Relaxed point defects in Y2Co3Si6 (P-3m1)

Each is one defect in a periodic cell, named by the atoms that it adds and removes. Nearby atoms may have rearranged, and its site needn't be the most stable one. Unless it was free, the lattice is the bulk crystal's, which may come from another functional.

Ga in place of one Y atom (Co21GaSi42Y13), relaxed in r2SCAN:
77
Lattice="7.6851 6.6555 0 1.9213 -9.9833 0 -5.7638 -16.6388 -12.948" pbc="T T T"
Co -3.853 -19.962 -12.922
Co 1.927 -16.642 -12.923
Co -0.014 -13.328 -12.92
Si -1.944 -14.435 -12.391
Si -3.791 -24.452 -12.32
Si -1.929 -21.078 -12.34
Si 1.924 -21.074 -12.337
Si -0.011 -17.753 -12.339
Si -3.861 -17.681 -12.32
Si 1.925 -14.422 -12.314
Y 1.926 -18.86 -10.463
Y -1.956 -18.823 -10.462
Y 3.862 -15.575 -10.451
Y -1.923 -12.176 -10.457
Y 1.924 -12.184 -10.455
Y 0.018 -15.553 -10.446
Ga -2.905 -14.985 -10.209
Si 1.916 -16.652 -8.525
Si -1.973 -16.645 -8.505
Si 0 -13.305 -8.535
Si 3.833 -13.322 -8.54
Si -1.937 -9.978 -8.549
Si 1.958 -9.962 -8.525
Si 3.813 -6.698 -8.502
Co -0.035 -17.747 -8.035
Co -1.911 -14.414 -7.986
Co 1.907 -14.425 -8.025
Co -0.005 -11.083 -8.03
Co 3.829 -11.121 -7.971
Co 1.893 -7.767 -7.965
Co 3.834 -4.47 -8.038
Si -0.009 -15.535 -7.206
Si -1.925 -12.202 -7.211
Si 1.905 -12.205 -7.201
Si 5.75 -12.236 -7.204
Si -0.023 -8.882 -7.205
Si 3.821 -8.889 -7.181
Si 1.893 -5.544 -7.196
Si -1.939 -7.77 -5.752
Si 3.832 -4.453 -5.752
Si 1.908 -14.423 -5.742
Si -0.007 -11.094 -5.749
Si 3.829 -11.104 -5.717
Si 1.906 -7.772 -5.712
Si 5.751 -7.772 -5.716
Co -0.01 -15.538 -4.934
Co 1.905 -12.209 -4.928
Co -0.02 -8.879 -4.933
Co 3.832 -8.882 -4.911
Co 1.911 -5.55 -4.929
Co 5.755 -5.549 -4.939
Co 3.834 -2.234 -4.936
Si -0.01 -13.318 -4.416
Si 1.904 -9.989 -4.418
Si 5.755 -9.998 -4.417
Si -0.014 -6.661 -4.418
Si 3.833 -6.658 -4.414
Si 1.908 -3.335 -4.418
Si 5.753 -3.336 -4.422
Y 1.912 -7.763 -2.5
Y 5.756 -7.776 -2.512
Y -0.003 -4.446 -2.503
Y 3.829 -4.439 -2.505
Y 7.679 -4.44 -2.504
Y 1.908 -1.118 -2.501
Y 5.752 -1.117 -2.508
Si 3.83 -8.881 -0.629
Si 1.911 -5.548 -0.615
Si 5.765 -5.543 -0.621
Si 3.826 -2.227 -0.622
Si 7.676 -2.21 -0.627
Si 5.775 1.099 -0.614
Si 7.679 4.422 -0.622
Co 1.899 -9.997 -0.087
Co 3.839 -6.645 -0.09
Co 3.848 -0.009 -0.094
Co 5.758 -3.33 -0.005

Ga in place of one Co atom (Co20GaSi42Y14), relaxed in r2SCAN:
77
Lattice="7.6851 6.6555 0 1.9213 -9.9833 0 -5.7638 -16.6388 -12.948" pbc="T T T"
Co -1.925 -23.293 -12.939
Co -3.836 -19.958 -12.938
Co 0.007 -19.97 -12.939
Si -1.918 -21.074 -12.322
Si -3.716 -17.811 -12.263
Si -0.018 -17.734 -12.315
Si 3.841 -17.608 -12.263
Si -1.896 -14.406 -12.315
Si 1.925 -14.443 -12.314
Si -0.114 -11.165 -12.263
Y 1.913 -18.852 -10.451
Y -3.831 -15.519 -10.451
Y 1.928 -12.211 -10.451
Y -1.872 -18.885 -10.398
Y 0.003 -15.528 -10.43
Y 3.849 -15.473 -10.398
Y -1.967 -12.224 -10.398
Si -1.919 -16.638 -8.527
Si 1.925 -16.637 -8.526
Si 0.003 -13.308 -8.526
Si 3.849 -13.294 -8.509
Si -1.907 -9.992 -8.509
Si 1.924 -9.981 -8.541
Si 3.831 -6.658 -8.509
Co 0.006 -17.749 -8.018
Co -1.922 -14.419 -8.018
Co 1.926 -14.415 -8.018
Co 0.008 -11.096 -8.008
Co 3.847 -11.084 -8.009
Co 1.918 -7.765 -8.009
Co 3.846 -4.435 -8
Si 0.003 -15.528 -7.215
Si -1.917 -12.203 -7.2
Si 1.926 -12.195 -7.21
Si 5.769 -12.197 -7.2
Si 0.006 -8.876 -7.21
Si 3.841 -8.873 -7.209
Si 1.921 -5.544 -7.2
Si 1.928 -14.419 -5.746
Si 0.008 -11.09 -5.736
Si 3.842 -11.087 -5.736
Si -1.92 -7.766 -5.746
Si 1.923 -7.768 -5.736
Si 5.766 -7.76 -5.746
Si 3.846 -4.435 -5.731
Co 0.003 -15.528 -4.946
Co 1.931 -12.199 -4.937
Co 0.001 -8.879 -4.937
Co 3.841 -8.867 -4.937
Co 1.923 -5.548 -4.928
Co 5.77 -5.544 -4.927
Co 3.843 -2.214 -4.928
Si 0.017 -13.305 -4.436
Si 1.925 -9.981 -4.403
Si 5.756 -9.972 -4.437
Si 0 -6.668 -4.437
Si 3.846 -6.655 -4.42
Si 1.924 -3.326 -4.419
Si 5.767 -3.325 -4.419
Y 1.922 -7.752 -2.494
Y 5.816 -7.738 -2.547
Y 0 -4.49 -2.548
Y 3.846 -4.435 -2.515
Y 7.681 -4.443 -2.495
Y 1.935 -1.11 -2.494
Y 5.721 -1.078 -2.547
Si 3.964 -8.799 -0.683
Si 0.008 -2.356 -0.683
Si 7.566 -2.151 -0.683
Si 5.746 -5.557 -0.631
Si 1.925 -5.519 -0.631
Si 3.868 -2.229 -0.631
Si 5.767 1.111 -0.624
Ga 0.003 0.002 0
Co 3.843 0.007 -0.007
Co 7.686 -0.004 -0.007
Co 5.774 3.33 -0.007

Ga in place of one Si atom (Co21GaSi41Y14), relaxed in r2SCAN:
77
Lattice="7.6851 6.6555 0 1.9213 -9.9833 0 -5.7638 -16.6388 -12.948" pbc="T T T"
Co 0.003 -19.965 -12.946
Si -3.839 -24.403 -12.328
Si -1.919 -21.074 -12.33
Si -3.838 -17.745 -12.328
Si 0.004 -17.745 -12.33
Si -1.92 -14.418 -12.328
Si 1.925 -14.418 -12.334
Si 0.004 -11.091 -12.33
Y -1.914 -18.86 -10.452
Y 1.919 -18.856 -10.452
Y 0.002 -15.524 -10.456
Y 3.843 -15.53 -10.456
Y -1.916 -12.195 -10.451
Y 1.928 -12.201 -10.456
Y -3.839 -15.528 -10.435
Si -1.916 -16.639 -8.53
Si 1.905 -16.629 -8.529
Si 0.02 -13.296 -8.529
Si 3.849 -13.33 -8.529
Si -1.918 -9.981 -8.521
Si 1.921 -9.982 -8.529
Si 3.847 -6.651 -8.53
Co -0.005 -17.747 -8.016
Co -1.867 -14.39 -8.043
Co 1.925 -14.419 -8.02
Co 0.007 -11.083 -8.016
Co 3.845 -11.149 -8.043
Co 1.874 -7.733 -8.043
Co 3.851 -4.441 -8.016
Si 0.003 -15.527 -7.206
Si -1.913 -12.199 -7.206
Si 1.925 -12.2 -7.206
Si 5.765 -12.205 -7.206
Si 0 -8.868 -7.206
Ga 3.846 -8.872 -7.18
Si 1.924 -5.545 -7.206
Si 1.925 -14.418 -5.745
Si 0.004 -11.09 -5.743
Si 3.845 -11.095 -5.742
Si -1.919 -7.763 -5.743
Si 1.92 -7.761 -5.742
Si 5.771 -7.761 -5.742
Si 3.846 -4.436 -5.743
Co 0.005 -15.53 -4.93
Co 1.922 -12.2 -4.93
Co 0.003 -8.874 -4.93
Co 1.926 -5.542 -4.93
Co 5.765 -5.543 -4.93
Co 3.848 -2.216 -4.93
Co 3.846 -8.872 -4.814
Si 0.001 -13.31 -4.423
Si 1.921 -9.984 -4.414
Si 5.771 -9.983 -4.415
Si 0.005 -6.655 -4.423
Si 3.846 -6.65 -4.415
Si 1.924 -3.324 -4.423
Si 5.767 -3.326 -4.423
Y 1.922 -7.762 -2.492
Y 5.769 -7.761 -2.492
Y 0.003 -4.435 -2.499
Y 3.846 -4.43 -2.495
Y 7.683 -4.438 -2.495
Y 1.925 -1.11 -2.492
Y 5.772 -1.11 -2.495
Si 1.925 -5.543 -0.618
Si 5.766 -5.543 -0.616
Si 0.002 -2.217 -0.618
Si 3.848 -2.216 -0.616
Si 7.688 -2.218 -0.616
Si 1.925 1.111 -0.612
Si 5.768 1.11 -0.619
Co 3.845 -6.655 0
Co 1.925 -3.325 -0.002
Co 0.005 0.001 0.001
Co 3.845 0.003 0.001
Co 7.69 0.001 -0.002
Co 5.766 3.329 -0.002
